Relaxed structures: F-43m ZnSe(100) on P42/nmc Zn3P2(001)

4 cells of ZnSe(100) on 1 of Zn3P2(001), with [011] along [100]; the film is strained by +0.2% and +0.2% in the plane and −0.1% along its normal. The learned potential PET-MAD placed the film on the substrate, for up to three pairs of terminations. DFT then relaxed up to 6 Å on each side of the interface, with the rest of the substrate held and the rest of the film rigid, and the same atoms of each slab alone.

The interface (32 P, 28 Se and 76 Zn atoms), relaxed in r2SCAN+rVV10:
136
Lattice="7.9961 0 0 0 7.9961 0 0 0 56" pbc="T T F"
P 7.993 0.004 6.636
P 7.992 4 6.771
Zn 7.965 1.978 7.766
Zn 7.981 6.024 7.767
Zn 1.621 0.005 8.41
Zn 6.363 0.002 8.417
Zn 1.565 3.997 8.614
Zn 6.416 4 8.619
P 2.014 1.952 9.665
P 5.978 1.953 9.67
P 2.012 6.046 9.659
P 5.979 6.045 9.669
Zn 3.992 2.251 10.895
Zn 3.991 5.737 10.886
Zn 0.001 2.228 10.965
Zn 0.004 5.765 10.964
Zn 1.975 7.991 11.332
Zn 6.022 7.989 11.333
P 3.998 0 12.434
P 3.998 3.998 12.448
P 0 0 12.525
P 0 3.998 12.539
Zn 2.025 3.998 13.657
Zn 5.971 3.998 13.657
Zn 3.998 1.739 14.006
Zn 3.998 6.257 14.006
Zn 0 1.738 14.106
Zn 0 6.259 14.106
P 2.03 2.03 15.313
P 5.967 2.03 15.313
P 2.03 5.967 15.313
P 5.967 5.967 15.313
Zn 1.738 0 16.519
Zn 6.259 0 16.519
Zn 1.739 3.998 16.62
Zn 6.257 3.998 16.62
Zn 3.998 2.025 16.969
Zn 3.998 5.971 16.969
P 0 0 18.101
P 3.998 0 18.087
P 0 3.998 18.192
P 3.998 3.998 18.178
Zn 0 1.973 19.31
Zn 0 6.023 19.31
Zn 2.259 0 19.659
Zn 5.737 0 19.659
Zn 2.261 3.998 19.759
Zn 5.736 3.998 19.759
P 1.969 1.969 20.966
P 6.028 1.969 20.966
P 1.969 6.028 20.966
P 6.028 6.028 20.966
Zn 3.998 2.261 22.172
Zn 3.998 5.736 22.172
Zn 0 2.259 22.273
Zn 0 5.737 22.273
Zn 1.973 0 22.622
Zn 6.023 0 22.622
P 3.998 0 23.74
P 0 0 23.827
P 3.998 3.998 23.76
P 7.995 3.998 23.877
Zn 2.035 3.998 25.013
Zn 5.96 3.997 25.014
Zn 3.997 1.766 25.253
Zn 3.997 6.23 25.253
Zn 7.994 1.747 25.395
Zn 7.995 6.249 25.395
P 2.026 2.012 26.608
P 5.966 2.013 26.609
P 2.027 5.982 26.608
P 5.967 5.982 26.609
Zn 1.726 -0.001 27.947
Zn 6.264 7.995 27.948
Zn 3.996 2.038 28.011
Zn 1.933 3.997 28.023
Zn 6.06 3.997 28.023
Zn 3.997 5.957 28.01
P 3.997 3.998 29.433
P 7.993 7.995 29.422
Se 7.995 3.997 29.468
Se 3.995 7.995 29.474
Zn 7.994 1.887 30.701
Zn 7.993 6.106 30.7
Zn 3.995 2.212 31.04
Zn 3.994 5.784 31.04
Se 1.944 2.005 32.264
Se 6.047 2.004 32.264
Se 1.942 5.99 32.265
Se 6.047 5.99 32.264
Zn 2.007 -0.001 33.662
Zn 5.984 -0.001 33.662
Zn 1.981 3.997 33.677
Zn 6.01 3.998 33.676
Se 3.996 3.997 35.071
Se 7.993 3.997 35.093
Se 3.996 7.995 35.076
Se 7.994 7.995 35.07
Zn 3.996 1.998 36.484
Zn 7.994 1.998 36.484
Zn 3.996 5.996 36.484
Zn 7.994 5.996 36.484
Se 1.997 1.998 37.894
Se 5.995 1.998 37.894
Se 1.997 5.996 37.894
Se 5.995 5.996 37.894
Zn 1.997 3.997 39.303
Zn 5.995 3.997 39.303
Zn 1.997 7.995 39.303
Zn 5.995 7.995 39.303
Se 3.996 3.997 40.712
Se 7.994 3.997 40.712
Se 3.996 7.995 40.712
Se 7.994 7.995 40.712
Zn 3.996 1.998 42.121
Zn 7.994 1.998 42.121
Zn 3.996 5.996 42.121
Zn 7.994 5.996 42.121
Se 1.997 1.998 43.53
Se 5.995 1.998 43.53
Se 1.997 5.996 43.53
Se 5.995 5.996 43.53
Zn 5.997 0.02 44.935
Zn 1.999 4.018 44.935
Zn 5.998 3.977 44.933
Zn 2 7.976 44.933
Se -0.001 3.996 46.362
Se 3.999 3.991 46.359
Se 0.001 7.989 46.359
Se 3.997 7.994 46.362
Zn 0.492 1.995 47.675
Zn 3.503 1.997 47.679
Zn 4.49 5.993 47.675
Zn 7.501 5.995 47.679
Se 1.995 1.987 49.4
Se 5.993 5.985 49.4

The strained slab of F-43m ZnSe(100) alone (28 Se and 28 Zn atoms), relaxed in r2SCAN+rVV10:
56
Lattice="7.9961 0 0 0 7.9961 0 0 0 33.6" pbc="T T F"
Se 7.989 3.994 6.682
Se 3.986 7.994 6.682
Zn 3.992 1.485 8.422
Zn 7.99 2.51 8.424
Zn 7.993 5.482 8.422
Zn 3.994 6.508 8.423
Se 1.994 1.998 9.744
Se 5.991 1.998 9.744
Se 1.994 5.995 9.744
Se 5.993 5.996 9.743
Zn 2.023 3.997 11.167
Zn 5.966 3.997 11.166
Zn 1.969 7.995 11.167
Zn 6.021 7.994 11.166
Se 3.995 3.996 12.586
Se 7.993 3.996 12.562
Se 3.996 7.994 12.562
Se 7.993 7.994 12.586
Zn 0.001 1.997 13.98
Zn 3.999 1.997 13.98
Zn 0.001 5.995 13.98
Zn 3.999 5.995 13.98
Se 2 1.997 15.389
Se 5.997 1.997 15.389
Se 2 5.995 15.389
Se 5.997 5.995 15.389
Zn 2 3.996 16.798
Zn 5.997 3.996 16.798
Zn 2 7.994 16.798
Zn 5.997 7.994 16.798
Se 0.001 3.996 18.207
Se 3.999 3.996 18.207
Se 0.001 7.994 18.207
Se 3.999 7.994 18.207
Zn 0.001 1.997 19.617
Zn 3.999 1.997 19.617
Zn 0.001 5.995 19.617
Zn 3.999 5.995 19.617
Se 2 1.997 21.026
Se 5.997 1.997 21.026
Se 2 5.995 21.026
Se 5.997 5.995 21.026
Zn 6 0.019 22.43
Zn 2.002 4.018 22.43
Zn 6 3.977 22.428
Zn 2.002 7.975 22.428
Se 0.002 3.995 23.857
Se 4.001 3.99 23.855
Se 0.003 7.988 23.855
Se 4 7.993 23.857
Zn 0.494 1.994 25.17
Zn 3.505 1.996 25.175
Zn 4.492 5.992 25.17
Zn 7.503 5.994 25.175
Se 1.997 1.986 26.896
Se 5.995 5.984 26.896

The interface (32 P, 28 Se and 76 Zn atoms), relaxed in r2SCAN+rVV10:
136
Lattice="7.9961 0 0 0 7.9961 0 0 0 57.6" pbc="T T F"
Zn 3.955 2.055 7.259
Zn 3.955 5.951 7.266
P 4.019 0.007 7.904
P 3.979 4.002 8.175
Zn 2.386 0.01 9.598
Zn 5.632 7.995 9.609
Zn 2.355 3.998 9.905
Zn 5.621 3.991 9.891
P 1.954 1.931 10.785
P 6.042 1.932 10.784
P 1.967 6.073 10.776
P 6.049 6.056 10.774
Zn 3.997 2.2 12.02
Zn 0.009 5.717 12.038
Zn 4.007 5.79 12.013
Zn -0.001 2.267 12.053
Zn 1.973 7.982 12.489
Zn 6.023 7.983 12.489
P 0 0 13.648
P 3.998 0 13.557
P 3.998 3.998 13.572
P 0 3.998 13.663
Zn 2.025 3.998 14.78
Zn 5.971 3.998 14.78
Zn 3.998 1.739 15.129
Zn 3.998 6.257 15.129
Zn 0 1.738 15.23
Zn 0 6.259 15.23
P 2.03 2.03 16.437
P 5.967 2.03 16.437
P 2.03 5.967 16.437
P 5.967 5.967 16.437
Zn 1.738 0 17.643
Zn 6.259 0 17.643
Zn 1.739 3.998 17.744
Zn 6.257 3.998 17.744
Zn 3.998 2.025 18.093
Zn 3.998 5.971 18.093
P 0 0 19.225
P 3.998 0 19.21
P 0 3.998 19.316
P 3.998 3.998 19.301
Zn 0 1.973 20.433
Zn 0 6.023 20.433
Zn 2.259 0 20.782
Zn 5.737 0 20.782
Zn 2.261 3.998 20.883
Zn 5.736 3.998 20.883
P 1.969 1.969 22.09
P 6.028 1.969 22.09
P 1.969 6.028 22.09
P 6.028 6.028 22.09
Zn 3.998 2.261 23.296
Zn 3.998 5.736 23.296
Zn 0 2.259 23.397
Zn 0 5.737 23.397
Zn 1.973 0 23.746
Zn 6.023 0 23.746
P 3.998 0 24.863
P 3.932 3.999 24.865
P 7.939 3.999 24.943
P 7.995 0.003 24.966
Zn 1.96 4.004 26.035
Zn 5.91 4.006 26.023
Zn 3.988 1.713 26.48
Zn 0.016 1.797 26.536
Zn 0.002 6.205 26.535
Zn 4.011 6.277 26.476
P 5.951 2.091 27.729
P 2.068 6.006 27.74
P 2.069 2.017 27.771
P 5.956 5.923 27.762
Zn 6.312 0.031 28.626
Zn 1.476 0.003 28.729
Zn 1.731 4.039 28.84
Zn 6.435 3.991 28.934
P 7.761 7.806 30.444
P 0.194 3.784 30.537
Zn 0.578 1.697 31.393
Zn 7.444 5.748 31.381
Zn 6.312 0.38 32.319
Zn 1.626 4.363 32.408
Se 5.944 2.515 33.203
Se 2.007 6.518 33.218
Se 1.997 2.207 33.337
Se 5.963 6.232 33.302
Zn 4.11 2.181 34.726
Zn 7.898 2.329 34.697
Zn 3.867 6.19 34.719
Zn 0.037 6.339 34.698
Se 3.992 0.21 36.123
Se 7.971 0.329 36.115
Se 3.964 4.211 36.112
Se 7.973 4.326 36.106
Zn 1.978 0.287 37.519
Zn 5.986 0.276 37.533
Zn 1.966 4.275 37.525
Zn 5.973 4.286 37.517
Se 1.978 2.28 38.931
Se 5.976 2.28 38.931
Se 1.978 6.278 38.931
Se 5.976 6.278 38.931
Zn 3.977 2.28 40.34
Zn 7.975 2.28 40.34
Zn 3.977 6.278 40.34
Zn 7.975 6.278 40.34
Se 3.977 0.281 41.749
Se 7.975 0.281 41.749
Se 3.977 4.279 41.749
Se 7.975 4.279 41.749
Zn 1.978 0.281 43.159
Zn 5.976 0.281 43.159
Zn 1.978 4.279 43.159
Zn 5.976 4.279 43.159
Se 1.978 2.28 44.568
Se 5.976 2.28 44.568
Se 1.978 6.278 44.568
Se 5.976 6.278 44.568
Zn 3.977 2.28 45.977
Zn 7.975 2.28 45.977
Zn 3.977 6.278 45.977
Zn 7.975 6.278 45.977
Se 3.973 0.293 47.385
Se 7.971 0.269 47.386
Se 3.973 4.267 47.386
Se 7.971 4.291 47.385
Zn 1.975 0.281 48.81
Zn 5.971 0.282 48.809
Zn 1.973 4.28 48.809
Zn 5.973 4.28 48.81
Se 1.732 2.281 50.27
Se 6.207 2.28 50.271
Se 2.209 6.278 50.271
Se 5.73 6.279 50.27
Zn 3.969 2.283 50.391
Zn 7.967 6.281 50.391

The strained slab of F-43m ZnSe(100) alone (28 Se and 28 Zn atoms), relaxed in r2SCAN+rVV10:
56
Lattice="7.9961 0 0 0 7.9961 0 0 0 30.72" pbc="T T F"
Zn 5.972 0.292 6.705
Zn 1.974 4.29 6.705
Se 1.974 2.046 6.833
Se 5.972 2.536 6.833
Se 5.972 6.044 6.832
Se 1.974 6.534 6.832
Zn 3.973 2.291 8.294
Zn 7.971 2.29 8.293
Zn 3.973 6.288 8.293
Zn 7.971 6.289 8.294
Se 3.986 0.291 9.725
Se 7.956 0.291 9.725
Se 3.958 4.29 9.725
Se 7.984 4.289 9.725
Zn 1.973 0.291 11.123
Zn 5.971 0.291 11.141
Zn 1.973 4.289 11.141
Zn 5.971 4.289 11.123
Se 1.971 2.29 12.539
Se 5.969 2.29 12.539
Se 1.971 6.288 12.539
Se 5.969 6.288 12.539
Zn 3.97 2.29 13.948
Zn 7.968 2.29 13.948
Zn 3.97 6.288 13.948
Zn 7.968 6.288 13.948
Se 3.97 0.291 15.358
Se 7.968 0.291 15.358
Se 3.97 4.289 15.358
Se 7.968 4.289 15.358
Zn 1.971 0.291 16.767
Zn 5.969 0.291 16.767
Zn 1.971 4.289 16.767
Zn 5.969 4.289 16.767
Se 1.971 2.29 18.176
Se 5.969 2.29 18.176
Se 1.971 6.288 18.176
Se 5.969 6.288 18.176
Zn 3.97 2.29 19.585
Zn 7.968 2.29 19.585
Zn 3.97 6.288 19.585
Zn 7.968 6.288 19.585
Se 3.965 0.303 20.993
Se 7.963 0.279 20.994
Se 3.966 4.277 20.994
Se 7.963 4.301 20.993
Zn 1.968 0.291 22.418
Zn 5.964 0.291 22.417
Zn 1.966 4.289 22.417
Zn 5.966 4.289 22.418
Se 1.724 2.291 23.878
Se 6.2 2.29 23.879
Se 2.202 6.288 23.879
Se 5.722 6.289 23.878
Zn 3.962 2.293 23.999
Zn 7.96 6.291 23.999

The interface (32 P, 28 Se and 76 Zn atoms), relaxed in r2SCAN+rVV10:
136
Lattice="7.9961 0 0 0 7.9961 0 0 0 60.48" pbc="T T F"
Zn 3.955 2.055 7.371
Zn 3.955 5.951 7.377
P 4.019 0.007 8.015
P 3.979 4.002 8.286
Zn 2.386 0.01 9.71
Zn 5.632 7.995 9.72
Zn 2.355 3.998 10.016
Zn 5.621 3.991 10.002
P 1.954 1.931 10.896
P 6.042 1.932 10.895
P 1.967 6.073 10.887
P 6.049 6.056 10.885
Zn 3.997 2.2 12.131
Zn 0.009 5.717 12.149
Zn 4.007 5.79 12.124
Zn -0.001 2.267 12.164
Zn 1.973 7.982 12.601
Zn 6.023 7.983 12.6
P 3.998 0 13.668
P 3.998 3.998 13.683
P 0 0 13.759
P 0 3.998 13.774
Zn 2.025 3.998 14.892
Zn 5.971 3.998 14.892
Zn 3.998 1.739 15.24
Zn 3.998 6.257 15.24
Zn 0 1.738 15.341
Zn 0 6.259 15.341
P 2.03 2.03 16.548
P 5.967 2.03 16.548
P 2.03 5.967 16.548
P 5.967 5.967 16.548
Zn 1.738 0 17.754
Zn 6.259 0 17.754
Zn 1.739 3.998 17.855
Zn 6.257 3.998 17.855
Zn 3.998 2.025 18.204
Zn 3.998 5.971 18.204
P 0 0 19.336
P 3.998 0 19.321
P 0 3.998 19.427
P 3.998 3.998 19.412
Zn 0 1.973 20.545
Zn 0 6.023 20.545
Zn 2.259 0 20.893
Zn 5.737 0 20.893
Zn 2.261 3.998 20.994
Zn 5.736 3.998 20.994
P 1.969 1.969 22.201
P 6.028 1.969 22.201
P 1.969 6.028 22.201
P 6.028 6.028 22.201
Zn 3.998 2.261 23.407
Zn 3.998 5.736 23.407
Zn 0 2.259 23.508
Zn 0 5.737 23.508
Zn 1.973 0 23.857
Zn 6.023 0 23.857
P 3.998 0 24.975
P -0.001 3.998 25.048
P 3.998 3.998 24.968
P 0 7.995 25.064
Zn 2.023 4.004 26.165
Zn 5.972 3.992 26.166
Zn 4.002 1.711 26.617
Zn 3.988 6.284 26.617
Zn 7.986 1.781 26.66
Zn 0.005 6.214 26.661
P 5.946 2.039 27.877
P 2.042 2.053 27.854
P 5.948 5.942 27.854
P 2.045 5.951 27.878
Zn 1.565 0.017 28.838
Zn 6.431 7.975 28.842
Zn 1.588 3.987 29.049
Zn 6.394 4.004 29.045
P 0.003 7.992 30.579
P 7.986 3.993 30.747
Zn 7.621 1.957 31.522
Zn 0.361 6.027 31.522
Se 5.508 1.937 32.913
Se 2.474 6.014 32.915
Zn 5.935 3.56 34.523
Zn 2.039 4.39 34.522
Zn 5.935 0.356 34.557
Zn 2.053 7.59 34.563
Se 7.986 3.972 35.781
Se 7.99 7.97 35.809
Se 3.987 3.972 35.952
Se 3.994 7.971 35.989
Zn 0.033 1.982 37.265
Zn 7.949 5.962 37.266
Zn 3.979 1.984 37.373
Zn 4.003 5.959 37.371
Se 1.974 1.975 38.742
Se 6.028 1.976 38.711
Se 1.954 5.968 38.71
Se 6.007 5.969 38.742
Zn 1.993 3.972 40.137
Zn 5.991 3.972 40.137
Zn 1.993 7.97 40.137
Zn 5.991 7.97 40.137
Se 3.992 3.972 41.546
Se 7.99 3.972 41.546
Se 3.992 7.97 41.546
Se 7.99 7.97 41.546
Zn 3.992 1.973 42.955
Zn 7.99 1.973 42.955
Zn 3.992 5.971 42.955
Zn 7.99 5.971 42.955
Se 1.993 1.973 44.364
Se 5.991 1.973 44.364
Se 1.993 5.971 44.364
Se 5.991 5.971 44.364
Zn 1.993 3.972 45.774
Zn 5.991 3.972 45.774
Zn 1.993 7.97 45.774
Zn 5.991 7.97 45.774
Se 3.992 3.972 47.183
Se 7.99 3.972 47.183
Se 3.992 7.97 47.183
Se 7.99 7.97 47.183
Zn 3.995 1.953 48.585
Zn 7.992 1.994 48.587
Zn 3.994 5.992 48.587
Zn 7.993 5.951 48.585
Se 1.995 1.967 50.012
Se 5.992 1.971 50.014
Se 1.994 5.969 50.014
Se 5.993 5.965 50.012
Zn 2.487 3.969 51.327
Zn 5.498 3.971 51.332
Zn 1.5 7.969 51.332
Zn 6.485 7.967 51.327
Se 3.99 3.961 53.053
Se 7.988 7.959 53.053
